Relaxed surfaces of NaBaHgSb (P4/nmm)

Miller indices refer to the conventional cell with roughly a = 5.7 Å, c = 7.7 Å. A slab's termination, or an adsorbate's site, needn't be the most stable one. Unless it was free, the lattice is the bulk crystal's, which may come from another functional.

A (101) slab (6 Ba, 6 Hg, 6 Na and 6 Sb atoms), relaxed in r2SCAN:
24
Lattice="5.6877 0 0 0 9.6118 0 0 0 29.119" pbc="T T F"
Hg 4.266 2.507 7.801
Ba 4.266 8.732 8.741
Na 1.422 3.627 8.963
Sb 4.266 5.249 9.716
Sb 1.422 0.58 10.141
Na 4.266 2.159 11.055
Ba 1.422 6.799 11.185
Hg 1.422 3.208 12.144
Hg 4.266 8.783 12.331
Ba 4.266 5.199 13.367
Na 1.422 0.276 13.5
Sb 4.266 1.777 14.347
Sb 1.422 6.864 14.772
Na 4.266 8.365 15.619
Ba 1.422 3.443 15.752
Hg 1.422 9.47 16.788
Hg 4.266 5.434 16.975
Ba 4.266 1.842 17.934
Na 1.422 6.482 18.064
Sb 4.266 8.062 18.978
Sb 1.422 3.392 19.403
Na 4.266 5.014 20.156
Ba 1.422 9.521 20.378
Hg 1.422 6.134 21.318

A (101) slab (6 Ba, 6 Hg, 6 Na and 6 Sb atoms), relaxed in r2SCAN:
24
Lattice="5.6877 0 0 0 9.6118 0 0 0 29.9911" pbc="T T F"
Hg 1.422 0.468 8.116
Ba 4.266 2.381 9.189
Na 1.422 6.941 9.434
Sb 4.266 8.606 10.159
Sb 1.422 3.952 10.56
Na 4.266 5.543 11.377
Ba 1.422 0.567 11.672
Hg 1.422 6.552 12.598
Hg 4.266 2.585 12.763
Ba 4.266 8.553 13.798
Na 1.422 3.649 13.945
Sb 4.266 5.139 14.761
Sb 1.422 0.621 15.231
Na 4.266 2.112 16.046
Ba 1.422 6.82 16.193
Hg 1.422 3.176 17.228
Hg 4.266 8.82 17.393
Ba 4.266 5.193 18.319
Na 1.422 0.218 18.614
Sb 4.266 1.809 19.431
Sb 1.422 6.767 19.832
Na 4.266 8.431 20.557
Ba 1.422 3.38 20.802
Hg 4.266 5.293 21.875

A (100) slab (6 Ba, 6 Hg, 6 Na and 6 Sb atoms), relaxed in r2SCAN:
24
Lattice="5.6877 0 0 0 7.7483 0 0 0 30.0193" pbc="T T F"
Ba 1.422 3.958 7.761
Hg 4.266 1.47 7.942
Sb 4.266 6.06 7.966
Na 1.422 7.643 8.046
Sb 1.422 1.731 10.65
Ba 4.266 3.863 10.734
Hg 1.422 6.117 10.695
Na 4.266 7.731 10.797
Na 1.422 7.742 13.514
Ba 1.422 3.854 13.563
Sb 4.266 6.06 13.618
Hg 4.266 1.556 13.655
Sb 1.422 1.689 16.401
Hg 1.422 6.192 16.365
Na 4.266 0.006 16.506
Ba 4.266 3.894 16.456
Na 1.422 0.017 19.223
Hg 4.266 1.631 19.324
Ba 1.422 3.885 19.286
Sb 4.266 6.018 19.369
Na 4.266 0.105 21.973
Sb 1.422 1.688 22.053
Hg 1.422 6.278 22.078
Ba 4.266 3.79 22.258

A (201) slab (8 Ba, 8 Hg, 8 Na and 8 Sb atoms), relaxed in r2SCAN:
32
Lattice="5.6877 0 0 0 16.5074 0 0 0 27.5599" pbc="T T F"
Hg 4.266 4.31 7.889
Na 1.422 5.524 8.631
Sb 4.266 7.256 9.167
Ba 1.422 9.285 9.544
Ba 4.266 1.33 9.619
Hg 4.266 11.666 10.377
Sb 1.422 3.089 10.674
Na 4.266 4.826 11.248
Na 1.422 13.246 11.282
Sb 4.266 14.82 11.53
Hg 1.422 6.286 11.675
Ba 4.266 8.421 12.465
Ba 1.422 0.214 12.578
Sb 1.422 10.519 12.928
Hg 4.266 2.345 13.099
Na 4.266 12.136 13.619
Na 1.422 3.807 13.94
Hg 1.422 13.598 14.461
Sb 4.266 5.423 14.632
Ba 4.266 15.728 14.981
Ba 1.422 7.521 15.095
Hg 4.266 9.656 15.885
Sb 1.422 1.123 16.03
Na 4.266 2.696 16.278
Na 1.422 11.116 16.312
Sb 4.266 12.854 16.886
Hg 1.422 4.277 17.183
Ba 1.422 14.612 17.941
Ba 4.266 6.658 18.016
Sb 1.422 8.686 18.393
Na 4.266 10.418 18.929
Hg 1.422 11.633 19.671

A (112) slab (8 Ba, 8 Hg, 8 Na and 8 Sb atoms), relaxed in r2SCAN:
32
Lattice="8.0437 0 0 0 11.1686 0 0 0 24.7013" pbc="T T F"
Ba 2.049 2.724 8.131
Ba 5.994 2.724 8.131
Hg 0 10.927 8.111
Na 2.274 8.214 8.164
Na 5.77 8.214 8.164
Sb 4.022 11.007 8.15
Hg 0 5.628 8.279
Sb 4.022 5.486 8.644
Sb 0 8.13 10.486
Hg 4.022 7.76 10.79
Sb 0 2.662 10.978
Na 1.831 5.38 11.004
Na 6.212 5.38 11.004
Hg 4.022 3.031 11.104
Ba 2.111 10.945 11.061
Ba 5.933 10.945 11.061
Hg 0 4.824 13.597
Ba 1.911 8.078 13.641
Ba 6.132 8.078 13.641
Na 2.191 2.475 13.697
Na 5.853 2.475 13.697
Sb 4.022 5.193 13.723
Hg 0 0.094 13.912
Sb 4.022 10.893 14.215
Sb 0 2.369 16.057
Hg 4.022 2.227 16.422
Na 1.748 10.809 16.537
Na 6.295 10.809 16.537
Ba 1.972 5.13 16.571
Ba 6.071 5.13 16.571
Sb 0 8.016 16.551
Hg 4.022 8.096 16.59
